Relaxed structures: F-43m CdTe(110) on Pm-3m BaSnO3(110)

3 cells of CdTe(110) on 4 of BaSnO3(110), with [1-1-2] along [001]; the film is strained by +3.2% and +3.2% in the plane and −2.7% along its normal. The learned potential PET-MAD placed the film on the substrate, for up to three pairs of terminations. DFT then relaxed up to 6 Å on each side of the interface, with the rest of the substrate held and the rest of the film rigid, and the same atoms of each slab alone.

The interface (28 Ba, 30 Cd, 84 O, 28 Sn and 30 Te atoms), relaxed in r2SCAN+rVV10:
200
Lattice="8.2465 0 0 0 11.6624 0 0 0 56" pbc="T T F"
O 2.063 4.471 6.995
O 6.186 4.471 6.995
O 2.063 10.302 6.995
O 6.186 10.302 6.995
Ba 0.001 5.684 8.003
Ba 4.124 5.684 8.003
Ba 0.001 11.515 8.003
Ba 4.124 11.515 8.003
O 0.001 2.621 8.147
O 4.124 2.621 8.147
O 0.001 8.452 8.147
O 4.124 8.452 8.147
Sn 2.063 2.974 8.244
Sn 6.186 2.974 8.244
Sn 2.063 8.805 8.244
Sn 6.186 8.805 8.244
O 2.062 1.304 9.442
O 6.185 1.304 9.442
O 2.062 7.136 9.442
O 6.185 7.136 9.442
O 2.058 4.23 9.815
O 6.181 4.23 9.815
O 2.058 10.061 9.815
O 6.181 10.061 9.815
O -0.001 0.017 11.074
O 4.123 0.017 11.074
Ba 4.121 2.889 11.124
Ba 8.244 2.889 11.124
O -0.001 5.848 11.074
Sn 2.061 5.826 11.078
O 4.123 5.848 11.074
Sn 6.184 5.826 11.078
Ba 4.121 8.72 11.124
Ba 8.244 8.72 11.124
Sn 2.061 11.657 11.078
Sn 6.184 11.657 11.078
O 2.062 1.458 12.547
O 6.185 1.458 12.547
O 2.062 4.373 12.547
O 6.185 4.373 12.547
O 2.062 7.289 12.547
O 6.185 7.289 12.547
O 2.062 10.205 12.547
O 6.185 10.205 12.547
Ba 0 0 14.005
Ba 4.123 0 14.005
O 0 2.916 14.005
Sn 2.062 2.916 14.005
O 4.123 2.916 14.005
Sn 6.185 2.916 14.005
Ba 0 5.831 14.005
Ba 4.123 5.831 14.005
O 0 8.747 14.005
Sn 2.062 8.747 14.005
O 4.123 8.747 14.005
Sn 6.185 8.747 14.005
O 2.062 1.458 15.462
O 6.185 1.458 15.462
O 2.062 4.373 15.462
O 6.185 4.373 15.462
O 2.062 7.289 15.462
O 6.185 7.289 15.462
O 2.062 10.205 15.462
O 6.185 10.205 15.462
O 0 0 16.92
Sn 2.062 0 16.92
O 4.123 0 16.92
Sn 6.185 0 16.92
Ba 0 2.916 16.92
Ba 4.123 2.916 16.92
O 0 5.831 16.92
Sn 2.062 5.831 16.92
O 4.123 5.831 16.92
Sn 6.185 5.831 16.92
Ba 0 8.747 16.92
Ba 4.123 8.747 16.92
O 2.062 1.458 18.378
O 6.185 1.458 18.378
O 2.062 4.373 18.378
O 6.185 4.373 18.378
O 2.062 7.289 18.378
O 6.185 7.289 18.378
O 2.062 10.205 18.378
O 6.185 10.205 18.378
Ba 0 0 19.836
Ba 4.123 0 19.836
O 0 2.916 19.836
Sn 2.062 2.916 19.836
O 4.123 2.916 19.836
Sn 6.185 2.916 19.836
Ba 0 5.831 19.836
Ba 4.123 5.831 19.836
O 0 8.747 19.836
Sn 2.062 8.747 19.836
O 4.123 8.747 19.836
Sn 6.185 8.747 19.836
O 2.062 1.458 21.294
O 6.185 1.458 21.294
O 2.062 4.373 21.294
O 6.185 4.373 21.294
O 2.062 7.289 21.294
O 6.185 7.289 21.294
O 2.062 10.205 21.294
O 6.185 10.205 21.294
Sn 6.176 5.847 22.746
Ba 0 8.748 22.736
Ba 4.107 8.741 22.743
O 0.003 11.658 22.734
Sn 2.058 11.658 22.741
Sn 6.184 11.653 22.743
Ba 0.011 2.889 22.754
Ba 4.114 2.893 22.762
O 0.001 5.829 22.779
Sn 2.069 5.827 22.767
O 4.119 5.861 22.774
O 4.115 11.652 22.759
O 6.184 10.074 24.034
O 6.148 4.35 24.095
O 2.075 1.431 24.214
O 2.024 7.282 24.237
O 2.035 10.182 24.195
O 6.187 1.349 24.267
O 2.1 4.429 24.319
O 6.192 7.18 24.404
O 8.159 2.788 25.597
Sn 6.204 3.01 25.59
Ba 8.237 5.865 25.607
O 4.126 8.609 25.559
Ba 0.066 11.599 25.639
Ba 4.046 11.63 25.625
O 4.265 2.74 25.733
Sn 2.039 8.72 25.66
O 8.199 8.652 25.653
Sn 6.157 8.889 25.661
Sn 2.068 2.879 25.78
Ba 4.177 5.807 25.758
O 6.143 10.634 26.705
O 6.31 4.507 26.967
O 2.159 10.106 27.074
O 2.102 7.058 27.194
Cd 7.64 3.957 28.548
Te 1.891 5.57 28.602
Te 5.534 8.107 28.689
Cd 2.779 8.828 28.695
Te 8.239 1.174 28.894
Cd 6.225 10.878 28.856
Te 4.204 0.737 30.732
Cd 1.445 0.083 31.006
Te 6.719 4.825 31.082
Cd 6.945 7.668 31.063
Te 1.285 8.876 31.051
Cd 4.301 3.463 31.343
Te 8.144 0.91 33.202
Cd 8.201 3.787 33.203
Te 2.646 4.797 33.202
Cd 2.703 7.674 33.203
Te 5.395 8.685 33.202
Cd 5.452 11.562 33.203
Te 4.021 0.91 35.447
Cd 4.078 3.787 35.449
Te 6.77 4.797 35.447
Cd 6.827 7.674 35.449
Te 1.272 8.685 35.447
Cd 1.329 11.562 35.449
Te 8.144 0.91 37.693
Cd 8.201 3.787 37.695
Te 2.646 4.797 37.693
Cd 2.703 7.674 37.695
Te 5.395 8.685 37.693
Cd 5.452 11.562 37.695
Te 4.021 0.91 39.939
Cd 4.078 3.787 39.941
Te 6.77 4.797 39.939
Cd 6.827 7.674 39.941
Te 1.272 8.685 39.939
Cd 1.329 11.562 39.941
Te 8.144 0.91 42.185
Cd 8.201 3.787 42.187
Te 2.646 4.797 42.185
Cd 2.703 7.674 42.187
Te 5.395 8.685 42.185
Cd 5.452 11.562 42.187
Te 4.021 0.91 44.431
Cd 4.078 3.787 44.433
Te 6.77 4.797 44.431
Cd 6.827 7.674 44.433
Te 1.272 8.685 44.431
Cd 1.329 11.562 44.433
Te 8.116 0.93 46.661
Cd 8.177 3.806 46.744
Te 2.619 4.817 46.661
Cd 2.679 7.694 46.744
Te 5.368 8.704 46.661
Cd 5.428 11.581 46.744
Cd 4.476 3.504 48.296
Cd 7.225 7.391 48.296
Cd 1.728 11.278 48.296
Te 4.126 0.834 49.064
Te 6.875 4.722 49.064
Te 1.377 8.609 49.064

The strained slab of F-43m CdTe(110) alone (30 Cd and 30 Te atoms), relaxed in r2SCAN+rVV10:
60
Lattice="8.2465 0 0 0 11.6624 0 0 0 33.6" pbc="T T F"
Te 7.872 0.53 6.557
Te 2.372 4.42 6.561
Te 5.127 8.309 6.557
Cd 8.225 3.197 7.326
Cd 2.73 7.086 7.328
Cd 5.474 10.975 7.323
Cd 3.682 3.498 8.874
Cd 6.431 7.384 8.872
Cd 0.932 11.272 8.872
Te 3.617 0.621 8.959
Te 6.369 4.509 8.959
Te 0.871 8.395 8.958
Te 7.771 0.602 11.181
Cd 7.828 3.479 11.183
Te 2.273 4.49 11.181
Cd 2.33 7.367 11.183
Te 5.022 8.377 11.181
Cd 5.079 11.254 11.183
Te 3.648 0.602 13.427
Cd 3.705 3.479 13.429
Te 6.397 4.49 13.427
Cd 6.454 7.367 13.429
Te 0.899 8.377 13.427
Cd 0.956 11.254 13.429
Te 7.771 0.602 15.673
Cd 7.828 3.479 15.675
Te 2.273 4.49 15.673
Cd 2.33 7.367 15.675
Te 5.022 8.377 15.673
Cd 5.079 11.254 15.675
Te 3.648 0.602 17.919
Cd 3.705 3.479 17.92
Te 6.397 4.49 17.919
Cd 6.454 7.367 17.92
Te 0.899 8.377 17.919
Cd 0.956 11.254 17.92
Te 7.771 0.602 20.165
Cd 7.828 3.479 20.166
Te 2.273 4.49 20.165
Cd 2.33 7.367 20.166
Te 5.022 8.377 20.165
Cd 5.079 11.254 20.166
Te 3.648 0.602 22.41
Cd 3.705 3.479 22.412
Te 6.397 4.49 22.41
Cd 6.454 7.367 22.412
Te 0.899 8.377 22.41
Cd 0.956 11.254 22.412
Te 7.743 0.622 24.64
Te 2.246 4.51 24.64
Te 4.995 8.397 24.64
Cd 7.804 3.499 24.723
Cd 2.306 7.386 24.723
Cd 5.055 11.274 24.723
Cd 4.103 3.196 26.276
Cd 6.852 7.083 26.276
Cd 1.355 10.971 26.276
Te 3.753 0.527 27.043
Te 6.502 4.414 27.043
Te 1.004 8.302 27.043
